Relaxed structures: amorphous Ta50Ti44Bi6 oxide

A learned potential made each cell by melting and quenching, and DFT then relaxed it at 0 K.

A cell of the glass, with its volume free (Bi2O71Ta16Ti14), relaxed in r2SCAN+rVV10:
103
Lattice="11.1557 0 0 0 11.1557 0 0 0 11.1557" pbc="T T T"
O 11.116 10.594 0.062
O 2.58 2.478 0.293
Ta 5.485 6.124 0.276
Ta 3.964 1.033 0.404
Ti 0.745 2.772 0.545
O 2.12 9.181 0.623
O 7.941 3.036 0.836
O 8.94 0.562 1.205
O 4.28 7.362 1.21
O 1.385 6.649 1.308
O 9.283 7.282 1.412
O 0.274 4.104 1.616
O 6.619 9.336 1.604
Ta 1.09 10.574 1.593
O 2.824 0.184 1.695
O 0.565 1.375 1.688
O 6.177 5.428 1.848
O 5.008 1.687 1.887
Ta 2.706 7.964 1.928
Ta 8.33 1.998 2.33
O 2.737 4.413 2.708
Ta 1.134 5.428 2.725
O 1.28 9.09 2.915
O 7.119 0.708 3.176
O 9.898 2.337 3.297
O 7.085 3.257 3.308
Ta 9.19 7.169 3.28
O 11.015 10.866 3.286
O 3.919 8.775 3.426
O 10.563 5.89 3.508
Ti 5.654 1.923 3.594
O 2.039 2.106 3.646
O 2.327 6.797 3.617
Bi 6.14 9.738 3.61
Ti 0.308 1.426 3.784
Ta 6.186 5.066 3.785
O 7.916 5.941 3.816
O 5.084 6.521 4.034
O 4.739 3.598 4.091
O 8.018 8.652 4.058
Ti 2.819 3.522 4.304
O 10.325 8.247 4.515
O 4.635 0.81 4.691
O 1.171 4.521 4.742
Ti 0.695 9.484 4.711
Ta 3.615 7.564 4.969
O 1.518 0.043 5.087
O 6.531 2.029 5.534
O 9.041 3.546 5.528
O 2.012 8.545 5.524
O 0.206 2.166 5.594
O 6.371 4.837 5.779
Ti 8.96 8.901 5.84
Ta 10.807 4.174 5.908
O 3.573 5.848 5.994
O 4.936 8.528 6.029
O 3.07 2.607 6.149
O 10.641 10.004 6.18
O 8.039 10.377 6.407
Ti 1.64 1.153 6.467
Ta 4.795 1.598 6.473
O 10.097 5.811 6.465
O 7.654 7.559 6.513
Ta 7.49 3.387 6.603
O 3.361 0.359 7.137
Ti 4.696 5.076 7.209
O 9.853 8.154 7.41
O 5.516 3.212 7.462
Ti 8.667 6.512 7.547
O 5.822 0.503 7.681
O 0.153 3.738 7.654
O 8.051 1.92 7.8
Ti 5.572 8.332 7.765
O 0.941 0.257 7.887
O 8.1 4.711 7.89
O 5.397 6.526 8.022
Ta 7.62 0.035 8.102
Ta 10.996 9.619 8.09
O 1.597 9.051 8.355
O 3.532 4.43 8.469
O 4.24 9.165 8.599
Ti 2.858 10.396 8.575
O 6.864 9.415 8.705
O 9.595 10.801 8.816
O 8.302 7.1 9.295
Ti 10.954 4.081 9.435
O 10.765 8.425 9.759
O 2.902 0.25 10.026
O 7.52 0.253 10.109
Bi 6.957 2.996 10.081
Ti 3.326 3.823 10.148
O 1.4 4.142 10.161
O 10.253 5.609 10.169
O 6.453 5.014 10.269
O 4.792 2.518 10.38
O 10.517 2.616 10.41
Ta 9.58 7.338 10.592
O 6.069 7.779 10.591
Ti 9.366 10.902 10.82
Ta 6.6 9.564 10.898
O 8.594 9.238 10.995
O 3.865 5.186 11.109
O 5.161 10.766 11.057

A cell of the glass, with its volume free (Bi2O71Ta16Ti14), relaxed in r2SCAN+rVV10:
103
Lattice="10.9781 0 0 0 10.9781 0 0 0 10.9781" pbc="T T T"
O 7.567 7.432 0.038
O 2.938 9.506 0.104
Ti 3.263 3.574 0.222
Ta 0.736 6.056 0.336
O 7.616 10.229 0.347
O 7.057 1.766 0.43
Ta 8.947 8.682 0.428
O 4.561 0.698 0.533
O 10.129 6.963 0.531
O 4.661 7.174 0.49
O 10.952 9.393 0.548
Ta 6.291 6.239 0.622
Ta 0.521 2.172 0.912
O 9.944 1.127 1.008
O 6.884 4.378 1.109
O 0.3 4.362 1.178
O 1.52 0.532 1.278
Ti 3.734 8.51 1.341
O 2.043 7.036 1.399
Ta 6.26 0.269 1.498
O 2.831 3.125 1.94
O 5.221 9.656 1.914
Ti 0.745 9.921 2.182
O 8.875 8.647 2.305
O 8.719 3.089 2.484
O 6.209 6.464 2.539
O 7.75 0.439 2.749
Ti 6.814 3.235 2.716
Ti 9.365 1.289 2.836
O 5.619 1.719 2.766
O 0.126 2.53 2.788
O 8.968 5.734 2.787
O 2.445 9.327 2.765
O 5.145 4.123 3
Ti 10.211 4.267 3.026
O 0.288 8.133 2.983
Ti 2.054 7.09 3.305
O 3.972 7.655 3.281
Ti 3.869 2.485 3.374
O 10.619 10.832 3.36
O 2.959 5.476 3.514
O 0.344 5.703 3.65
Ta 9.587 7.327 3.553
O 3.29 0.84 3.675
Ta 4.814 5.9 3.736
Bi 4.153 9.962 4.23
O 7.239 3.543 4.435
O 8.213 8.153 4.689
O 9.327 1.547 4.771
O 9.931 4.109 4.924
O 3.816 3.073 5.101
O 1.649 7.102 5.119
O 10.895 9.227 5.356
Ti 10.079 10.914 5.395
O 5.32 6.136 5.47
O 10.003 6.895 5.493
O 1.602 4.057 5.828
Ta 0.435 5.472 5.757
O 2.729 9.418 5.753
Ta 8.403 3.173 5.913
O 7.214 1.661 6.337
Ti 1.223 8.423 6.395
O 8.689 10.197 6.36
Ta 8.934 8.315 6.468
O 2.61 1.061 6.567
O 4.962 10.738 6.575
O 0.103 0.481 6.78
Ta 2.934 2.973 6.817
O 7.599 4.452 6.949
O 10.24 5.154 7.271
O 1.412 6.523 7.291
Ti 3.211 10.559 7.304
O 7.589 7.525 7.441
Ta 5.962 1.101 7.561
O 4.655 2.44 7.624
O 9.644 2.674 7.553
Bi 6.042 5.986 7.55
O 10.638 8.405 7.668
O 3.318 4.611 7.876
O 1.353 2.695 8.029
O 1.904 9.256 8.021
Ta 0.032 1.384 8.424
O 4.046 7.18 8.452
Ta 2.621 6.135 8.736
O 6.628 10.748 8.802
Ta 9.969 4.173 8.865
O 3.673 0.205 8.986
O 6.985 2.229 8.992
O 9.324 0.611 9.093
Ta 0.438 9.091 9.406
O 0.911 0.026 9.528
O 0.392 5.239 9.589
O 9.494 9.017 9.613
O 8.419 4.408 9.789
Ti 7.763 0.65 9.878
O 6.035 5.3 9.918
O 1.366 7.49 9.888
O 10.673 2.688 10.044
Ti 6.686 3.524 10.339
O 2.189 2.23 10.584
O 4.873 3.2 10.637
O 2.683 5.233 10.573
Ti 3.03 0.373 10.682

A cell of the glass, with its volume free (Bi2O71Ta16Ti14), relaxed in r2SCAN+rVV10:
103
Lattice="11.1584 0 0 0 11.1584 0 0 0 11.1584" pbc="T T T"
O 0.417 2.475 0.086
O 8.751 9.192 0.211
Ti 8.106 11.079 0.374
O 9.842 0.467 0.484
Ta 2.027 1.079 0.636
Ti 8.82 4.947 0.579
O 8.498 6.864 0.8
O 3.87 0.72 0.946
O 2.65 2.932 0.885
Ti 5.302 1.779 1.178
O 1.814 10.348 1.224
O 7.023 1.129 1.301
Ta 1.172 4.074 1.28
O 10.383 4.609 1.427
O 1.996 5.771 1.415
O 6.367 8.405 1.918
Ti 8.149 8.478 1.858
O 5.139 3.384 1.954
O 7.709 4.564 2.071
O 0.865 1.267 2.328
O 8.169 10.34 2.309
O 4.672 6.071 2.441
O 1.181 7.975 2.54
O 3.84 8.836 2.781
Ta 6.022 4.773 2.885
Ta 2.187 9.674 2.913
O 1.382 3.673 3.131
Ti 5.246 7.647 3.098
O 5.456 0.929 3.206
O 9.337 7.917 3.172
Ti 7.392 0.565 3.332
O 8.424 1.981 3.391
O 2.79 0.297 3.649
O 6.781 6.496 3.751
Ta 11.04 7.854 3.877
Ta 1.347 1.928 3.988
O 0.422 9.802 4.038
Bi 9.259 3.748 4.215
O 0.187 6.047 4.389
O 5.99 3.962 4.545
Ti 4.362 0.842 4.64
O 10.879 2.479 4.786
O 3.094 2.362 4.97
O 2.58 9.244 5.043
O 7.241 11.038 5.027
O 5.312 7.916 5.058
Ti 7.09 6.86 5.634
O 1.122 0.653 5.661
O 5.61 1.799 5.793
O 2.195 4.628 5.78
O 7.754 5.174 5.815
O 0.386 8.007 5.838
O 4.719 10.561 5.758
O 8.425 8.086 5.867
O 8.335 2.72 5.953
Ti 4.023 8.673 6.075
Ta 1.003 9.984 6.064
Ta 1.096 6.091 6.167
Ta 6.67 3.568 6.404
O 2.894 7.11 6.437
O 10.336 10.166 6.616
Ta 6.466 0.335 6.828
Ta 3.092 3.192 6.802
Bi 10.119 1.386 6.969
O 4.754 3.953 7.025
O 10.846 5.082 6.952
Ti 8.669 9.351 7.165
O 6.296 6.64 7.273
O 8.319 0.149 7.374
O 3.18 1.467 7.541
O 6.759 9.519 7.537
O 2.112 9.996 7.618
O 6.739 2.086 7.89
O 4.32 8.425 7.925
O 1.756 3.632 8.144
O 7.098 4.379 8.211
O 1.331 6.387 8.186
O 5.124 0.012 8.258
Ti 3.103 7.024 8.426
O 9.172 8.447 8.643
O 10.214 3.159 8.722
Ti 0.273 4.54 8.656
Ti 3.158 11.134 8.697
O 10.695 0.609 8.949
O 4.274 5.713 8.989
Ta 6.119 5.961 9.047
Ta 5.634 9.485 9.28
Ta 7.124 2.952 9.693
O 6.407 7.68 9.783
O 2.086 0.74 9.949
O 8.133 1.236 9.933
O 9.452 5.781 9.946
O 3.951 9.94 9.962
O 2.764 7.515 10.165
Ta 10.083 1.754 10.253
Ta 9.425 7.625 10.341
O 5.609 2.361 10.535
O 6.771 4.841 10.523
O 0.939 5.059 10.452
O 6.68 10.355 10.503
O 8.738 3.303 10.846
O 0.011 7.802 10.901
Ti 1.492 6.701 11.093

A cell of the glass, with its volume free (Bi2O71Ta16Ti14), relaxed in r2SCAN+rVV10:
103
Lattice="10.8824 0 0 0 10.8824 0 0 0 10.8824" pbc="T T T"
O 4.974 6.174 0.112
O 0.776 7.758 0.118
O 2.641 1.778 0.163
O 6.728 9.062 0.168
O 10.375 10.627 0.463
Ta 0.405 6.002 0.644
O 0.78 3.91 0.693
O 3.375 4.157 0.921
Ta 8.585 9.975 0.908
O 3.749 10.492 1.007
O 8.426 4.314 1.059
Ti 6.554 7.431 1.242
Bi 10.569 1.959 1.347
O 7.674 0.709 1.396
Ti 3.964 5.561 1.674
O 8.26 8.297 1.864
O 2.029 6.099 1.993
O 10.075 6.464 2.016
O 4.846 7.77 2.003
Ti 3.258 0.96 2.125
O 4.967 1.729 2.142
O 5.622 4.375 2.143
O 1.415 1.508 2.427
Ta 7.579 4.644 2.648
O 0.665 8.891 2.614
O 6.995 6.422 2.676
O 9.355 10.119 2.845
Ta 9.895 8.043 3.18
O 7.142 2.91 3.436
O 9.993 1.925 3.484
Ta 4.981 3.067 3.509
Ti 4.404 8.736 3.467
O 3.125 10.405 3.489
O 3.753 5.121 3.574
O 3.17 2.487 3.65
O 5.743 10.006 3.78
O 2.707 7.934 3.878
O 1.08 4.112 3.951
O 8.932 4.56 3.982
Ta 1.73 5.868 3.979
Ti 1.624 9.436 4.112
O 0.16 6.789 4.273
Ti 9.828 0.114 4.417
Ti 1.344 2.298 4.36
O 8.421 7.916 4.46
O 0.794 0.472 4.66
O 8.032 0.827 4.703
Ti 8.709 2.884 4.677
O 5.043 7.492 4.755
O 10.618 9.179 4.787
O 5.305 1.737 4.977
O 5.674 4.399 4.995
Ta 6.34 0.093 5.309
Ti 4.455 5.868 5.27
O 2.636 5.997 5.684
O 10.469 2.804 5.799
O 2.382 2.352 5.978
O 6.524 9.144 6.093
O 7.809 3.245 6.21
O 1.815 9.2 6.154
Ta 7.941 7.779 6.254
O 9.56 10.511 6.325
O 4.566 10.825 6.412
O 7.377 6.062 6.454
O 9.8 7.577 6.684
Ta 3.945 1.727 6.807
Ti 6.476 4.309 6.804
Ta 0.063 9.075 6.844
O 4.907 5.619 7.045
O 7.128 0.616 7.135
O 5.223 2.989 7.285
O 0.682 5.073 7.342
Bi 4.46 8.674 7.268
Ta 10.566 3.434 7.597
Ta 8.684 0.202 8.038
O 8.089 8.974 7.982
O 9.585 1.807 8.191
O 9.084 4.384 8.294
Ti 1.593 6.333 8.301
O 0.776 7.945 8.385
O 3.226 1.297 8.452
O 3.347 6.946 8.51
O 10.516 10.125 8.462
O 5.953 7.519 8.623
O 6.56 4.859 8.81
O 1.007 2.959 8.908
Ta 4.844 5.826 9.078
O 4.48 9.722 9.076
O 3.726 4.259 9.247
Ti 7.491 8.248 9.566
O 7.98 0.087 9.877
O 1.644 5.523 9.927
Ta 3.582 0.127 10.044
Ta 8.207 4.748 9.962
O 1.845 10.162 9.955
O 7.73 2.883 10.118
Ti 0.3 9.29 10.092
O 5.263 1.214 10.224
Ta 2.255 3.489 10.281
O 9.888 5.623 10.3
O 9.192 8.694 10.326
O 7.476 6.577 10.575
Ti 6.914 1.405 10.735

A cell of the glass, with its volume free (Bi2O71Ta16Ti14), relaxed in r2SCAN+rVV10:
103
Lattice="10.9875 0 0 0 10.9875 0 0 0 10.9875" pbc="T T T"
O 5.348 0.419 0.091
O 10.02 8.903 0.143
Ti 7.074 10.61 0.159
O 3.015 2.409 0.588
O 10.074 3.901 0.659
O 7.474 4.933 0.758
Ti 3.792 0.676 1.034
O 0.03 1.134 1.077
Ti 2.553 8.331 1.133
O 5.915 6.816 1.21
Bi 3.596 4.468 1.266
O 9.36 6.444 1.437
O 3.174 9.99 1.437
Ta 7.298 3.235 1.587
O 5.374 3.323 1.664
O 0.825 8.148 1.876
Ta 9.836 8.334 1.905
O 6.995 10.881 1.907
O 8.793 1.914 1.969
Ti 7.368 6.319 2.201
Ti 10.249 4.468 2.397
O 2.977 7.196 2.535
O 7.926 8.182 2.531
O 9.666 10.197 2.705
O 4.155 1.24 2.772
Ta 10.462 1.137 2.88
O 8.39 4.399 2.899
O 0.684 5.518 2.854
O 10.808 2.991 3.276
O 6.131 5.614 3.448
O 1.135 0.602 3.616
O 6.769 2.704 3.607
O 3.781 4.166 3.594
Ta 1.377 7.131 3.659
O 10.379 7.745 3.725
Bi 7.691 10.072 3.72
Ta 4.864 2.649 3.839
O 8.506 6.215 4.367
O 1.575 8.92 4.414
O 9.13 1.026 4.534
Ti 7.361 4.639 4.658
Ti 1.992 10.549 4.847
O 2.735 6.375 4.915
O 3.842 10.196 4.889
Ti 4.737 5.898 4.973
O 5.041 7.698 5.01
O 5.594 3.96 5.378
Ta 9.57 7.225 5.51
O 4.495 1.821 5.567
O 0.491 6.785 5.638
O 8.564 3.728 5.68
O 8.822 8.911 5.79
O 6.619 5.953 5.942
O 6.499 10.126 6.091
Ta 8.873 1.923 6.152
Ta 4.758 9.23 6.154
O 1.092 10.874 6.373
O 4.024 5.695 6.714
O 10.574 2.411 6.846
Ta 2.106 6.472 6.825
O 7.076 1.894 6.87
Ta 5.369 2.74 7.035
O 8.931 6.338 7.065
O 1.194 4.84 7.208
O 3.414 8.153 7.197
O 9.18 0.257 7.293
Ta 7.832 9.783 7.534
O 4.236 10.557 7.497
O 6.692 8.106 7.576
Ti 0.259 0.606 7.821
O 3.641 3.498 7.78
Ta 7.125 6.259 7.789
O 6.118 4.4 7.937
O 1.102 7.785 8.011
O 1.687 1.86 8.213
Ta 0.362 3.572 8.38
O 9.16 8.756 8.486
Ti 4.359 5.086 8.603
O 4.946 1.793 8.743
O 2.811 6.178 8.794
O 6.745 10.601 8.871
O 9.813 4.361 9.033
O 0.316 10.295 8.972
O 5.503 6.513 9.139
Ti 4.785 10.884 9.132
Ti 2.93 8.004 9.171
O 10.428 1.9 9.319
Ta 10.801 8.441 9.414
Ta 3.077 2.436 9.503
O 7.993 6.186 9.517
O 4.461 9.05 9.621
O 1.594 3.76 9.789
O 3.14 0.546 10.01
O 4.221 4.081 10.133
O 10.625 6.619 10.054
O 1.657 8.602 10.373
Ti 9.315 5.472 10.502
Ti 5.526 7.636 10.629
O 8.798 0.103 10.67
O 7.683 2.49 10.846
O 6.857 8.852 10.878
Ta 9.524 1.77 10.962
O 3.645 7.259 10.969

A cell of the glass, with its volume free (Bi2O71Ta16Ti14), relaxed in r2SCAN+rVV10:
103
Lattice="11.177 0 0 0 11.177 0 0 0 11.177" pbc="T T T"
O 1.601 1.472 0.065
O 4.471 8.202 0.129
O 9.72 1.535 0.185
O 7.275 0.405 0.6
Ta 3.131 9.433 0.577
O 5.244 5.702 0.815
Ti 5.955 7.384 0.933
Ta 0.119 0.896 1.114
O 1.287 10.311 1.126
Ti 2.102 3.252 1.475
Ta 9.289 5.924 1.5
O 1.905 7.975 1.466
O 10.055 10.478 1.502
Ti 0.067 8.887 1.577
O 3.944 3.721 1.742
O 0.299 2.651 1.884
Ti 8.266 10.726 1.917
O 7.582 6.496 2.025
O 10.683 7.057 2.018
O 4.002 10.075 2.064
O 1.438 4.847 2.197
O 7.958 9.046 2.233
O 9.52 4.449 2.537
Ti 1.856 6.501 2.732
O 5.585 7.973 2.68
Bi 5.131 4.904 3.029
O 0.366 0.582 3.096
O 2.603 2.21 3.311
O 3.5 6.185 3.268
O 8.09 0.4 3.5
O 0.171 9.071 3.481
Ti 7.253 7.968 3.686
Ti 4.81 9.671 3.73
Bi 10.956 3.729 3.951
O 4.683 0.25 4.294
O 0.904 6.461 4.315
Ta 0.541 10.653 4.547
O 9.198 7.656 4.647
O 3.439 8.929 4.604
O 6.461 9.282 4.551
O 4.938 3.069 4.723
Ta 3.521 1.693 4.777
O 9.525 2.343 4.761
O 7.039 6.526 4.861
Ti 11.058 7.707 5.077
Ti 8.551 0.839 5.199
O 2.221 0.09 5.32
O 9.405 4.742 5.313
O 10.102 10.848 5.382
O 0.975 9.062 5.824
O 7.353 2.409 5.986
Ta 8.559 6.317 6.039
O 2.617 2.629 6.237
Ti 5.941 3.725 6.235
O 4.653 5.232 6.235
Ta 2.911 9.392 6.43
O 7.47 10.919 6.366
O 10.604 6.736 6.544
O 11.071 3.365 6.632
O 7.381 4.76 6.664
Ta 9.012 3.275 6.765
O 4.764 9.656 6.802
O 9.462 1.365 7.019
O 4.8 1.024 7.193
O 2.775 7.672 7.165
O 1.923 5.086 7.277
Ta 3.67 6.005 7.593
O 8.087 7.397 7.566
Ta 6.117 10.767 7.557
Ta 1.402 2.965 7.69
O 2.411 10.533 7.917
O 5.431 3.486 7.963
O 9.456 4.991 7.964
Ti 0.14 5.512 8.024
O 10.423 9.463 7.997
Ti 10.185 0.122 8.189
O 0.613 1.274 8.189
O 5.116 7.21 8.195
O 8.447 2.864 8.669
O 6.622 9.437 8.771
O 2.854 1.966 8.921
Ta 4.802 2.041 8.886
Ta 6.775 7.514 8.918
O 0.571 4.044 9.055
O 0.434 6.921 9.08
O 6.321 0.904 9.207
O 8.801 0.174 9.272
O 3.845 5.238 9.31
O 6.984 5.582 9.353
Ta 0.146 8.736 9.518
Ta 1.961 0.227 9.552
Ti 8.332 4.509 9.68
O 0.118 10.856 9.919
O 1.925 9.137 10.01
Ta 8.035 1.508 10.447
O 4.947 2.908 10.569
O 3.55 10.956 10.557
O 7.134 7.785 10.791
O 9.426 5.45 10.877
O 7.658 3.31 10.953
Ti 4.131 4.456 10.991
O 2.371 4.027 11.061
O 10.393 8.485 11.075
